Relaxed surfaces of LaGaC3 (P6/mmm)

Miller indices refer to the conventional cell with roughly a = 4.3 Å, c = 9.1 Å. A slab's termination, or an adsorbate's site, needn't be the most stable one. Unless it was free, the lattice is the bulk crystal's, which may come from another functional.

A (0001) slab (12 C, 4 Ga and 4 La atoms), relaxed in r2SCAN with the first 10 atoms held:
20
Lattice="4.3127 0 0 -2.1564 3.7349 0 0 0 31.7131" pbc="T T F"
La 0 0 12.156
C 1.438 0 14.623
C 2.875 0 14.623
C -0.719 1.245 14.623
C 0.719 1.245 14.623
C -1.438 2.49 14.623
C 1.438 2.49 14.623
La 0 0 17.09
Ga 2.156 1.245 19.258
Ga 0 2.49 19.258
La 0 0 7.897
Ga 2.156 1.245 9.974
Ga 0 2.49 9.974
La 0 0 21.433
C 1.436 0 23.89
C 2.877 0 23.89
C -0.718 1.244 23.89
C 0.718 1.244 23.89
C -1.438 2.491 23.89
C 1.438 2.491 23.89
